Relaxed structures: Te4Sb3AsCl4

Biaxial strain was applied to Te4Sb3AsCl4 in the (001) plane. Positive strain is tensile. Indices refer to the conventional cell of the ordered crystal (Cm). The atoms and the rest of the lattice relaxed, so that the only stress is the imposed one.

Te4Sb3AsCl4 (Cm), relaxed in LDA (CP2K):
{"group": "Cm", "cell": {"a": 12.404, "b": 8.133, "c": 9.153, "beta": 131.55}, "sites": [["As", "2a", 0.0083, 0.5, 0.7677], ["Cl", "2a", 0.4692, 0, 0.4155], ["Cl", "2a", 0.4702, 0.5, 0.4075], ["Cl", "4b", 0.2879, 0.2342, 0.5954], ["Sb", "2a", 0.4911, 0.5, 0.747], ["Sb", "4b", 0.2545, 0.2481, 0.2518], ["Te", "2a", 0.0288, 0.5, 0.0831], ["Te", "2a", 0.033, 0, 0.1001], ["Te", "4b", 0.2074, 0.2584, 0.8924]]}

Te4Sb3AsCl4 (Cm), -1% biaxial strain in the (001) plane, relaxed in rVV10 (our DFT code):
{"group": "Cm", "cell": {"a": 12.518, "b": 8.272, "c": 9.393, "beta": 129.63}, "sites": [["As", "2a", 0.2296, 0.5, 0.2192], ["Cl", "2a", 0.2798, 0, 0.5772], ["Cl", "2a", 0.288, 0.5, 0.5985], ["Cl", "4b", 0.4687, 0.2519, 0.4222], ["Sb", "2a", 0.2539, 0, 0.2453], ["Sb", "4b", 0.4973, 0.2542, 0.7462], ["Te", "2a", 0.2167, 0, 0.8935], ["Te", "2a", 0.2219, 0.5, 0.9179], ["Te", "4b", 0.039, 0.2581, 0.1059]]}

Te4Sb3AsCl4 (Cm), -2% biaxial strain in the (001) plane, relaxed in rVV10 (our DFT code):
{"group": "Cm", "cell": {"a": 12.392, "b": 8.188, "c": 9.383, "beta": 128.75}, "sites": [["As", "2a", 0.0212, 0.5, 0.7828], ["Cl", "2a", 0.4632, 0, 0.4042], ["Cl", "2a", 0.4725, 0.5, 0.4275], ["Cl", "4b", 0.2782, 0.2471, 0.5715], ["Sb", "2a", 0.497, 0.5, 0.7559], ["Sb", "4b", 0.2531, 0.2459, 0.2548], ["Te", "2a", 0.027, 0.5, 0.083], ["Te", "2a", 0.0329, 0, 0.1078], ["Te", "4b", 0.2119, 0.2575, 0.8931]]}

Te4Sb3AsCl4 (Cm), -3% biaxial strain in the (001) plane, relaxed in rVV10 (our DFT code):
{"group": "Cm", "cell": {"a": 12.265, "b": 8.105, "c": 9.382, "beta": 127.77}, "sites": [["As", "2a", 0.0222, 0.5, 0.7855], ["Cl", "2a", 0.4639, 0, 0.4068], ["Cl", "2a", 0.475, 0.5, 0.4334], ["Cl", "4b", 0.2745, 0.2468, 0.5636], ["Sb", "2a", 0.4984, 0.5, 0.7577], ["Sb", "4b", 0.2535, 0.2461, 0.2562], ["Te", "2a", 0.0261, 0.5, 0.0844], ["Te", "2a", 0.0331, 0, 0.11], ["Te", "4b", 0.2126, 0.257, 0.8913]]}

Te4Sb3AsCl4 (Cm), -3% biaxial strain in the (001) plane, relaxed in LDA (CP2K):
{"group": "Cm", "cell": {"a": 12.032, "b": 7.89, "c": 9.098, "beta": 129.14}, "sites": [["As", "2a", 0.01, 0.5, 0.7695], ["Cl", "2a", 0.4748, 0, 0.4224], ["Cl", "2a", 0.4769, 0.5, 0.4222], ["Cl", "4b", 0.281, 0.2359, 0.5831], ["Sb", "2a", 0.491, 0.5, 0.7499], ["Sb", "4b", 0.2541, 0.2475, 0.2504], ["Te", "2a", 0.0247, 0.5, 0.0825], ["Te", "2a", 0.0297, 0, 0.1034], ["Te", "4b", 0.2114, 0.2573, 0.8916]]}

Te4Sb3AsCl4 (Cm), -3% biaxial strain in the (001) plane, other dimensions held, relaxed in rVV10 (our DFT code):
{"group": "Cm", "cell": {"a": 12.265, "b": 8.105, "c": 9.291, "beta": 129.57}, "sites": [["As", "2a", 0.0164, 0.5, 0.7769], ["Cl", "2a", 0.4724, 0, 0.4098], ["Cl", "2a", 0.4772, 0.5, 0.4252], ["Cl", "4b", 0.2747, 0.2443, 0.5755], ["Sb", "2a", 0.4917, 0.5, 0.7526], ["Sb", "4b", 0.2557, 0.2462, 0.2547], ["Te", "2a", 0.0257, 0.5, 0.0821], ["Te", "2a", 0.0306, 0, 0.1056], ["Te", "4b", 0.2126, 0.2566, 0.8936]]}
